Relaxed structures: R-3m Sr3V2O8(01-15) on C2/m Ca3V2O8(11-2)

1 cell of Sr3V2O8(01-15) on 1 of Ca3V2O8(11-2), with [2-1-10] along [1-10]; the film is strained by −1.6% and −3.3% in the plane and +2.2% along its normal. The learned potential PET-MAD placed the film on the substrate, for up to three pairs of terminations. DFT then relaxed up to 6 Å on each side of the interface, with the rest of the substrate held and the rest of the film rigid, and the same atoms of each slab alone.

The interface (21 Ca, 104 O, 18 Sr and 26 V atoms), relaxed in r2SCAN+rVV10:
169
Lattice="5.4898 0 0 2.6981 10.1354 0 0 0 53.76" pbc="T T F"
O 1.995 3.259 7.384
O 1.191 0.018 7.812
O 3.967 0.734 7.917
O 2.245 5.912 8.154
Ca 5.709 2.116 8.538
V 2.596 4.253 8.555
Ca 2.638 8.29 8.59
O 5.785 8.315 8.635
V 5.395 10.03 8.591
O 4.31 4.069 8.899
Ca 5.512 6.082 8.904
O 1.615 3.74 9.911
O 2.405 0.474 10.19
O 3.889 7 10.348
O 7.801 9.318 10.518
O 5.217 1.996 10.946
O 6.611 6.484 10.862
V 2.724 6.441 11.501
V 5.366 0.404 11.638
Ca 2.775 2.297 11.568
Ca 5.47 8.6 11.555
Ca 5.508 4.274 11.655
O 3.096 4.837 11.982
O 1.248 0.137 12.637
O 4.004 0.261 12.643
O 2.773 7.443 12.852
O 5.497 5.775 13.277
O 1.422 2.957 13.525
O 4.116 2.953 13.531
O 5.511 8.443 14.047
Ca 2.8 0.651 14.5
V 5.518 2.675 14.481
Ca 2.766 4.748 14.541
V 5.504 6.821 14.602
Ca 2.733 8.846 14.583
O 5.511 1.054 15.036
O 4.11 6.539 15.558
O 6.906 6.543 15.552
O 5.524 3.722 15.806
O 2.759 2.054 16.231
O 4.076 9.367 16.485
O 6.871 9.371 16.478
O 2.773 4.722 17.001
V 5.477 9.089 17.434
Ca 5.517 1.027 17.495
Ca 5.484 5.125 17.536
Ca 2.759 7.065 17.454
V 2.766 3.1 17.556
O 5.47 7.468 17.989
O 1.372 2.818 18.512
O 4.168 2.823 18.505
O 2.786 0.001 18.759
O 2.719 8.468 19.184
O 6.827 5.647 19.438
O 4.133 5.651 19.432
O 5.524 1.001 19.954
Ca 5.51 3.344 20.407
V 2.739 5.369 20.388
Ca 5.477 7.442 20.448
Ca 2.745 1.404 20.49
V 2.725 9.515 20.509
O 2.732 3.747 20.943
O 4.127 9.237 21.459
O 6.821 9.233 21.465
O 2.746 6.415 21.713
O 5.575 4.711 22.182
O 1.348 1.823 22.385
O 4.05 1.983 22.413
O 5.722 7.367 22.953
V 5.43 1.606 23.344
Ca 5.484 9.784 23.335
Ca 2.543 3.712 23.406
V 5.421 5.768 23.492
Ca 2.692 7.803 23.467
O 7.941 10.128 23.916
O 3.848 5.702 24.172
O 6.616 5.293 24.632
O 5.567 2.609 24.68
O 2.629 1.083 25.052
O 4.328 8.557 25.134
O 7.102 8.067 25.614
O 3.063 3.707 25.836
V 5.497 7.967 26.244
Ca 0.184 0.063 26.302
V 2.781 2.102 26.38
Ca 5.457 4.019 26.433
Ca 2.726 6.011 26.359
O 5.113 6.37 26.713
O 1.326 1.969 27.273
O 4.089 1.618 27.362
O 5.391 8.866 27.655
O 1.496 4.712 28.149
O 2.691 7.284 28.299
O 4.277 4.466 28.505
O 2.85 10.074 28.752
V 2.752 4.378 29.273
Sr 2.778 0.325 29.394
Sr 5.502 2.399 29.447
Sr 5.548 6.516 29.352
V 2.755 8.514 29.459
O 2.591 2.786 29.849
O 6.845 8.43 30.43
O 4.105 8.316 30.477
O 2.635 5.397 30.616
O 4.167 1.055 31.415
O 5.422 3.84 31.378
O 1.445 0.973 31.508
O 5.505 6.562 31.989
V 5.516 0.805 32.436
Sr 2.777 2.911 32.522
Sr 2.737 6.892 32.501
V 5.485 4.98 32.627
Sr 5.479 9.015 32.559
O 2.673 9.349 33.031
O 1.388 4.775 33.588
O 4.101 4.814 33.605
O 5.5 1.886 33.738
O 2.75 0.352 34.453
O 4.077 7.584 34.6
O 6.859 7.581 34.601
O 2.75 2.993 35.164
V 5.469 7.38 35.572
Sr 5.487 3.329 35.659
Sr 2.734 5.459 35.69
Sr 2.714 9.466 35.668
V 2.752 1.41 35.779
O 5.468 5.796 36.185
O 1.362 1.207 36.748
O 4.146 1.209 36.747
O 5.47 8.434 36.9
O 2.72 6.899 37.615
O 1.349 3.996 37.762
O 4.131 3.993 37.763
O 2.72 9.54 38.325
V 2.74 3.792 38.733
Sr 5.476 5.877 38.83
Sr 5.457 9.876 38.821
Sr 5.496 1.871 38.852
V 2.722 7.957 38.941
O 2.74 2.208 39.347
O 4.116 7.756 39.909
O 6.821 7.754 39.91
O 2.742 4.845 40.062
O 5.481 3.311 40.777
O 1.403 0.405 40.925
O 4.11 0.408 40.924
O 5.384 5.991 41.471
V 5.511 0.227 41.893
Sr 2.725 6.336 41.918
Sr 2.746 2.269 42.043
Sr 5.468 8.463 42.048
V 5.486 4.399 42.072
O 2.781 8.775 42.553
O 1.465 4.251 42.917
O 5.576 1.412 43.099
O 4.144 4.169 43.104
O 5.716 10.064 43.842
O 6.663 6.88 43.932
O 3.925 6.995 44.611
O 2.599 2.537 44.855
Sr 2.664 4.923 44.99
Sr 7.857 8.902 45.123
Sr 5.436 2.54 45.201
V 5.512 6.636 45.194
V 2.686 0.85 45.262
O 5.59 4.971 45.711
O 1.209 0.47 45.961
O 4.026 0.724 46.255
O 6.052 7.664 46.372

The strained slab of R-3m Sr3V2O8(01-15) alone (48 O, 18 Sr and 12 V atoms), relaxed in r2SCAN+rVV10:
78
Lattice="5.4898 0 0 2.6981 10.1354 0 0 0 32" pbc="T T F"
O 2.101 7.681 6.896
O 1.416 4.506 7.011
O 4.231 4.758 7.3
O 5.308 0.242 7.559
V 2.757 4.367 8
Sr 5.501 2.682 8.05
Sr 5.769 6.456 8.147
V 2.628 8.716 8.071
Sr 2.793 0.295 8.269
O 2.849 2.676 8.396
O 4.227 8.377 8.64
O 6.979 8.458 9.343
O 2.415 5.265 9.435
O 1.288 1.068 10.13
O 5.317 3.803 10.162
O 3.965 0.958 10.363
O 5.331 6.579 10.7
V 5.454 0.816 11.181
Sr 2.687 2.951 11.216
Sr 2.67 6.884 11.213
Sr 5.416 9.013 11.343
V 5.396 4.993 11.365
O 2.798 9.357 11.777
O 1.302 4.819 12.329
O 4.029 4.822 12.353
O 5.498 1.89 12.486
O 2.748 0.356 13.202
O 4.075 7.588 13.349
O 6.857 7.585 13.349
O 2.749 2.997 13.912
V 5.467 7.384 14.32
Sr 5.485 3.333 14.408
Sr 2.732 5.463 14.438
Sr 2.712 9.469 14.417
V 2.75 1.414 14.527
O 5.466 5.8 14.934
O 1.36 1.211 15.497
O 4.144 1.213 15.495
O 5.468 8.438 15.648
O 2.718 6.903 16.363
O 1.347 4 16.511
O 4.129 3.997 16.511
O 2.718 9.544 17.074
V 2.739 3.796 17.482
Sr 5.494 1.875 17.6
Sr 5.474 5.881 17.579
Sr 5.455 9.88 17.57
V 2.72 7.961 17.689
O 2.738 2.212 18.095
O 4.114 7.76 18.657
O 6.819 7.758 18.659
O 2.74 4.849 18.81
O 5.479 3.315 19.525
O 1.401 0.408 19.673
O 4.108 0.412 19.673
O 5.382 5.995 20.22
V 5.51 0.231 20.642
Sr 2.723 6.34 20.666
Sr 2.744 2.273 20.791
V 5.484 4.403 20.82
Sr 5.466 8.467 20.796
O 2.779 8.779 21.301
O 1.463 4.255 21.665
O 5.574 1.416 21.847
O 4.142 4.173 21.853
O 5.714 10.068 22.59
O 6.661 6.884 22.68
O 3.923 6.999 23.359
O 2.597 2.541 23.603
Sr 2.662 4.927 23.739
Sr 5.434 2.544 23.95
V 5.51 6.64 23.943
Sr 7.855 8.906 23.872
V 2.684 0.854 24.011
O 5.588 4.975 24.459
O 1.208 0.474 24.71
O 4.025 0.728 25.003
O 6.051 7.668 25.121
